Relaxed structures: Ca(001) on Ti2N(111) (anti-rutile structure)

The metal film is strained to fit the substrate, and the learned potential PET-MAD placed it. DFT then relaxed the substrate's upper half and the film's two nearest planes, with the rest of the film rigid.

The strained film alone (32 Ca atoms), relaxed in r2SCAN+rVV10:
32
Lattice="5.7764 0 0 0.5333 22.2274 0 0 0 29.1368" pbc="T T F"
Ca 4.827 2.974 15.425
Ca 2.118 11.292 15.435
Ca 1.88 0.183 15.472
Ca 1.984 5.763 15.476
Ca 4.995 8.532 15.459
Ca 5.033 14.103 15.505
Ca 2.278 16.843 15.463
Ca 5.236 19.622 15.465
Ca 4.758 0.199 18.114
Ca 1.94 2.967 18.102
Ca 4.887 5.743 18.115
Ca 2.078 8.535 18.117
Ca 5.021 11.298 18.113
Ca 2.184 14.07 18.122
Ca 5.157 16.863 18.13
Ca 2.34 19.637 18.117
Ca 1.868 0.191 20.819
Ca 4.823 2.969 20.819
Ca 2.001 5.747 20.819
Ca 4.956 8.526 20.819
Ca 2.135 11.304 20.819
Ca 5.089 14.083 20.819
Ca 2.268 16.861 20.819
Ca 5.223 19.64 20.819
Ca 4.756 0.191 23.593
Ca 1.935 2.969 23.593
Ca 4.889 5.747 23.593
Ca 2.068 8.526 23.593
Ca 5.023 11.304 23.593
Ca 2.201 14.083 23.593
Ca 5.156 16.861 23.593
Ca 2.335 19.64 23.593

The substrate's slab alone (32 N and 64 Ti atoms), relaxed in r2SCAN+rVV10:
96
Lattice="5.7764 0 0 0.5333 22.2274 0 0 0 29.1368" pbc="T T F"
N 1.325 1.003 5.5
N 2.902 6.56 5.5
N 4.48 12.117 5.5
N 6.057 17.674 5.5
Ti 2.951 2.21 5.558
Ti 4.528 7.767 5.558
Ti 0.329 13.324 5.558
Ti 1.907 18.881 5.558
Ti 0.097 2.614 5.78
Ti 4.093 4.924 5.756
Ti 1.674 8.171 5.78
Ti 5.67 10.481 5.756
Ti 3.251 13.728 5.78
Ti 1.471 16.038 5.756
Ti 4.829 19.285 5.78
Ti 3.049 21.595 5.756
Ti 1.266 5.348 5.913
Ti 2.843 10.905 5.913
Ti 4.42 16.462 5.913
Ti 5.998 22.018 5.913
N 4.2 3.179 6.795
N 5.777 8.736 6.795
N 1.578 14.293 6.795
N 3.155 19.85 6.795
Ti 1.386 1.049 7.737
Ti 2.963 6.606 7.737
Ti 4.54 12.163 7.737
Ti 6.118 17.719 7.737
Ti 4.272 1.461 7.94
Ti 2.549 3.717 7.915
N 1.295 5.35 7.95
Ti 5.849 7.018 7.94
Ti 4.126 9.274 7.915
N 2.872 10.907 7.95
Ti 1.65 12.575 7.94
Ti 5.703 14.831 7.915
N 4.45 16.464 7.95
Ti 3.227 18.132 7.94
Ti 1.504 20.388 7.915
N 6.027 22.021 7.95
Ti 5.421 4.132 8.15
Ti 1.222 9.689 8.15
Ti 2.799 15.246 8.15
Ti 4.377 20.803 8.15
N 2.622 1.981 9.091
N 4.199 7.538 9.091
N 5.776 13.095 9.091
N 1.577 18.651 9.091
Ti 1.422 5.348 10.008
Ti 2.999 10.905 10.008
Ti 4.576 16.462 10.008
Ti 6.154 22.019 10.008
Ti 0.919 2.488 10.159
N 5.518 4.174 10.229
Ti 2.496 8.045 10.159
N 1.319 9.731 10.229
Ti 4.073 13.602 10.159
N 2.896 15.288 10.229
Ti 5.651 19.159 10.159
N 4.473 20.845 10.229
Ti 2.734 0.312 10.333
Ti 4.311 5.869 10.333
Ti 5.889 11.426 10.333
Ti 1.69 16.982 10.333
Ti 3.797 3.015 10.402
Ti 5.374 8.572 10.402
Ti 1.175 14.129 10.402
Ti 2.753 19.686 10.402
N 0.916 0.872 11.377
N 2.494 6.429 11.377
N 4.071 11.986 11.377
N 5.648 17.542 11.377
Ti 4.879 1.288 12.311
Ti 5.589 4.096 12.278
Ti 0.68 6.845 12.311
Ti 1.39 9.653 12.278
Ti 2.258 12.402 12.311
Ti 2.967 15.21 12.278
Ti 3.835 17.959 12.311
Ti 4.544 20.767 12.278
Ti 2.891 4.781 12.494
Ti 4.468 10.337 12.494
Ti 6.045 15.894 12.494
Ti 1.847 21.451 12.494
Ti 2.165 1.948 12.594
N 3.877 3.029 12.611
Ti 3.742 7.504 12.594
N 5.455 8.586 12.611
Ti 5.32 13.061 12.594
N 1.256 14.143 12.611
Ti 1.121 18.618 12.594
N 2.833 19.7 12.611
N 3.144 0.238 12.673
N 4.721 5.795 12.673
N 0.522 11.352 12.673
N 2.1 16.909 12.673

The strained film alone (32 Ca atoms), relaxed in r2SCAN+rVV10:
32
Lattice="5.7764 0 0 0.5333 22.2274 0 0 0 29.1368" pbc="T T F"
Ca 1.828 0.058 15.191
Ca 4.783 2.836 15.191
Ca 1.962 5.615 15.191
Ca 4.917 8.393 15.191
Ca 2.095 11.171 15.191
Ca 5.05 13.95 15.191
Ca 2.228 16.728 15.191
Ca 5.183 19.507 15.191
Ca 4.716 0.061 17.839
Ca 1.895 2.839 17.839
Ca 4.85 5.618 17.839
Ca 2.028 8.396 17.839
Ca 4.983 11.175 17.839
Ca 2.161 13.953 17.839
Ca 5.116 16.731 17.839
Ca 2.295 19.51 17.839
Ca 1.826 0.061 20.558
Ca 4.781 2.839 20.558
Ca 1.959 5.618 20.558
Ca 4.914 8.396 20.558
Ca 2.093 11.175 20.558
Ca 5.047 13.953 20.558
Ca 2.226 16.731 20.558
Ca 5.181 19.51 20.558
Ca 4.714 0.061 23.332
Ca 1.893 2.839 23.332
Ca 4.848 5.618 23.332
Ca 2.026 8.396 23.332
Ca 4.981 11.175 23.332
Ca 2.159 13.953 23.332
Ca 5.114 16.731 23.332
Ca 2.293 19.51 23.332
